Monoclinic Nb3WCo2Si4 from first principles

This crystal was modelled from Nb2CoSi2 (Immm; itself a constructed crystal) by replacing 25% of the Nb by Ta in an ordered pattern, then replacing Ta by W.

The geometry is from r2SCAN (500 eV cutoff) under symmetry constraints. Values from the hybrid HSE06 and PBEsol follow a separate relaxation.

Computing times, on virtual CPUs of a shared AMD EPYC server
Method | k-points | One run
r2SCAN | 7×7×5 | 2 min on 1 CPU
PBEsol | 7×7×5 | 88 s on 1 CPU
r2SCAN (second run) | 7×7×5 | 89 s on 1 CPU
HSE06 | 7×7×5 | 4.5 min on 6 CPUs
One run is the wall time to compute the 10-atom cell from scratch, at fixed geometry with those k-points, plus any analysis of its bands, orbitals and charges, which differs between methods.

The properties listed below are for a state with no moment on Co. HSE06 tends to make a metal's bands too wide and its moments too large, so a GGA is often nearer to measurement. The density of states is a broadened average over interpolated bands, and can be 20% or more from the value at the Fermi level itself.

Formation energy (eV/atom): r2SCAN gives −0.580, HSE06 gives −0.548, PBEsol gives −0.666
Volume per atom (Å³): r2SCAN gives 13.72, HSE06 gives 13.55, PBEsol gives 13.59
Bulk modulus (GPa): r2SCAN gives 236, PBEsol gives 235
Density of states at E_F (states/eV per atom): r2SCAN gives 0.51, HSE06 gives 0.35, PBEsol gives 0.54
Shear modulus (GPa): r2SCAN gives 145, PBEsol gives 141
Debye temperature from elasticity (K): r2SCAN gives 573, PBEsol gives 566

It has no band gap in r2SCAN, and the states at the Fermi level are mainly Nb d and Co d. It has none in HSE06 either.

At 0 K, PBEsol finds no imaginary vibration at the zone centre.

The crystal is monoclinic (C2). Its primitive cell in POSCAR format:
Nb3WCo2Si4
1.0
-1.7874 2.495 3.8461
1.7874 -2.495 3.8461
3.5728 4.9887 0
Si Co W Nb
4 2 1 3
Direct
0.1336 0.871 0.1296
0.6289 0.3655 0.634
0.3655 0.6289 0.366
0.871 0.1336 0.8704
0.7499 0.2515 0.2502
0.2515 0.7499 0.7498
0.3013 0.3013 0
0.7964 0.7964 0.5
0.7019 0.7019 0
0.1999 0.1999 0.5